Relaxed structures from a DFT study of the Li vacancy on Li-terminated L12 Al3Li(100)

They can include metastable forms and reference structures, such as a clean host or a free molecule. Learned potentials proposed many of the starting structures, and made any amorphous part.

A slab (Al56Li23), relaxed in r2SCAN with the first 32 atoms held:
79
Lattice="8.0019 -8.0019 0 8.0019 8.0019 0 0 0 23" pbc="T T F"
Al 6.002 -6.002 6.5
Li 4.001 -4.001 6.5
Li 8.002 -4.001 6.5
Al 2.001 -2.001 6.5
Al 6.002 -2.001 6.5
Al 10.002 -2.001 6.5
Li 0 0 6.5
Li 4.001 0 6.5
Li 8.002 0 6.5
Li 12.003 0 6.5
Al 2.001 2.001 6.5
Al 6.002 2.001 6.5
Al 10.002 2.001 6.5
Li 4.001 4.001 6.5
Li 8.002 4.001 6.5
Al 6.002 6.002 6.5
Al 8.002 -6.002 8.501
Al 6.002 -4.001 8.501
Al 10.002 -4.001 8.501
Al 4.001 -2.001 8.501
Al 8.002 -2.001 8.501
Al 12.003 -2.001 8.501
Al 2.001 0 8.501
Al 6.002 0 8.501
Al 10.002 0 8.501
Al 14.003 0 8.501
Al 4.001 2.001 8.501
Al 8.002 2.001 8.501
Al 12.003 2.001 8.501
Al 6.002 4.001 8.501
Al 10.002 4.001 8.501
Al 8.002 6.002 8.501
Li 8.005 -4.005 10.528
Li 0.01 0.005 10.518
Li 3.996 0.005 10.526
Li 8.005 -0.001 10.531
Li 11.998 0.005 10.509
Li 3.996 3.991 10.518
Li 8.01 3.992 10.528
Li 12.003 3.998 10.531
Al 6.004 5.999 10.538
Al 6.011 -5.992 10.558
Al 2.007 -1.996 10.553
Al 6.002 -2 10.56
Al 9.993 -2.01 10.559
Al 2 2.001 10.585
Al 5.997 1.994 10.553
Al 10.007 1.996 10.567
Al 11.989 -2.009 12.51
Al 14.012 0.015 12.511
Al 8.001 -6.035 12.631
Al 5.997 -4.008 12.602
Al 10.037 -4 12.631
Al 4.002 -1.999 12.57
Al 8.01 -1.996 12.603
Al 1.97 -0.01 12.613
Al 6 -0.001 12.57
Al 10.022 -0.019 12.583
Al 4.011 2.031 12.613
Al 8.011 2.046 12.604
Al 12.022 1.981 12.583
Al 6.057 3.997 12.574
Al 9.956 3.992 12.603
Al 8.005 5.946 12.575
Al 8.007 -4.006 14.416
Al 12.056 -0.052 14.428
Al 4.007 -0.005 14.406
Al 8.001 0.027 14.408
Al 11.975 4.002 14.407
Al 13.97 -1.967 14.547
Al 4.091 4.073 14.473
Al 7.931 7.914 14.473
Li 2.015 -2.009 14.8
Li 6.011 1.989 14.801
Li 10.052 1.951 14.791
Li 5.995 -5.964 14.854
Li 6.005 -2.005 14.861
Li 9.966 -1.994 14.853
Li 2.005 1.996 14.872

A slab (Al56Li23), relaxed in r2SCAN with the first 32 atoms held:
79
Lattice="8.0019 -8.0019 0 8.0019 8.0019 0 0 0 23" pbc="T T F"
Al 6.002 -6.002 6.5
Li 4.001 -4.001 6.5
Li 8.002 -4.001 6.5
Al 2.001 -2.001 6.5
Al 6.002 -2.001 6.5
Al 10.002 -2.001 6.5
Li 0 0 6.5
Li 4.001 0 6.5
Li 8.002 0 6.5
Li 12.003 0 6.5
Al 2.001 2.001 6.5
Al 6.002 2.001 6.5
Al 10.002 2.001 6.5
Li 4.001 4.001 6.5
Li 8.002 4.001 6.5
Al 6.002 6.002 6.5
Al 8.002 -6.002 8.501
Al 6.002 -4.001 8.501
Al 10.002 -4.001 8.501
Al 4.001 -2.001 8.501
Al 8.002 -2.001 8.501
Al 12.003 -2.001 8.501
Al 2.001 0 8.501
Al 6.002 0 8.501
Al 10.002 0 8.501
Al 14.003 0 8.501
Al 4.001 2.001 8.501
Al 8.002 2.001 8.501
Al 12.003 2.001 8.501
Al 6.002 4.001 8.501
Al 10.002 4.001 8.501
Al 8.002 6.002 8.501
Li 8.002 -7.999 10.537
Li 8.002 -4.001 10.539
Li 4.004 -0.001 10.522
Li 8.002 0 10.538
Li 12 -0.001 10.522
Li 4.002 3.994 10.516
Li 8.002 3.994 10.541
Li 12.002 3.994 10.517
Al 6.006 5.996 10.546
Al 9.998 5.996 10.545
Al 6.001 -5.988 10.554
Al 10.003 -5.988 10.554
Al 6.02 -2.004 10.567
Al 9.984 -2.004 10.566
Al 6.008 1.984 10.57
Al 9.996 1.984 10.571
Al 4.01 -2.022 12.52
Al 11.995 -2.023 12.519
Al 8.002 -6.042 12.614
Al 5.979 -3.993 12.608
Al 10.025 -3.993 12.608
Al 8.003 -2.004 12.63
Al 1.944 0.021 12.555
Al 5.987 -0.027 12.618
Al 10.019 -0.027 12.619
Al 14.06 0.021 12.555
Al 3.996 1.992 12.602
Al 12.008 1.992 12.602
Al 6.054 3.973 12.569
Al 9.95 3.973 12.569
Al 8.002 6.038 12.649
Al 8.002 2.042 12.665
Al 8.002 -4.038 14.43
Al 3.921 -0.063 14.44
Al 12.085 -0.065 14.441
Al 2.084 -1.976 14.54
Al 13.922 -1.977 14.54
Al 8.002 0.027 14.463
Al 4.086 4.034 14.463
Al 11.919 4.034 14.463
Li 8.003 4.134 14.704
Li 5.966 -5.955 14.821
Li 10.038 -5.955 14.82
Li 5.886 1.85 14.807
Li 10.118 1.85 14.807
Li 6.037 -2.013 14.868
Li 9.966 -2.013 14.87

A slab (Al56Li23), relaxed in r2SCAN with the first 32 atoms held:
79
Lattice="8.0019 -8.0019 0 8.0019 8.0019 0 0 0 23" pbc="T T F"
Al 6.002 -6.002 6.5
Li 4.001 -4.001 6.5
Li 8.002 -4.001 6.5
Al 2.001 -2.001 6.5
Al 6.002 -2.001 6.5
Al 10.002 -2.001 6.5
Li 0 0 6.5
Li 4.001 0 6.5
Li 8.002 0 6.5
Li 12.003 0 6.5
Al 2.001 2.001 6.5
Al 6.002 2.001 6.5
Al 10.002 2.001 6.5
Li 4.001 4.001 6.5
Li 8.002 4.001 6.5
Al 6.002 6.002 6.5
Al 8.002 -6.002 8.501
Al 6.002 -4.001 8.501
Al 10.002 -4.001 8.501
Al 4.001 -2.001 8.501
Al 8.002 -2.001 8.501
Al 12.003 -2.001 8.501
Al 2.001 0 8.501
Al 6.002 0 8.501
Al 10.002 0 8.501
Al 14.003 0 8.501
Al 4.001 2.001 8.501
Al 8.002 2.001 8.501
Al 12.003 2.001 8.501
Al 6.002 4.001 8.501
Al 10.002 4.001 8.501
Al 8.002 6.002 8.501
Li 8.004 -4.004 10.523
Li 0.004 0.004 10.514
Li 3.999 0.002 10.523
Li 8.004 0.002 10.523
Li 12 0.003 10.515
Li 3.998 3.998 10.514
Li 8.005 3.997 10.515
Li 12.001 3.999 10.523
Al 6.002 6.002 10.54
Al 6.001 -5.999 10.568
Al 2.002 -2.001 10.567
Al 6.002 -2 10.56
Al 10 -2.001 10.567
Al 2.001 2.001 10.559
Al 6.001 1.998 10.567
Al 10.003 2 10.559
Al 12.004 -2.001 12.547
Al 14.002 -0.001 12.55
Al 6.001 4.002 12.547
Al 8.001 6.001 12.549
Al 8.006 -6.007 12.588
Al 6.002 -4.002 12.577
Al 10.009 -4.005 12.59
Al 4.001 -2 12.577
Al 8.002 -2 12.577
Al 1.995 0.004 12.588
Al 6.002 0.001 12.577
Al 10.009 0.004 12.589
Al 3.997 2.007 12.59
Al 8.007 2.006 12.588
Al 11.998 1.994 12.589
Al 9.996 3.997 12.589
Al 4.004 -3.998 14.405
Al 7.999 -3.998 14.406
Al 12.068 -0.068 14.412
Al 4.004 -0.003 14.405
Al 7.999 -0.003 14.406
Al 4.069 4.07 14.412
Al 7.935 4.065 14.411
Al 7.938 7.938 14.409
Li 6.001 -5.996 14.839
Li 2.006 -2.001 14.838
Li 9.996 -2.001 14.841
Li 6.001 1.994 14.84
Li 6.001 -2 14.852
Li 2.002 2.002 14.854
Li 10.002 2 14.854
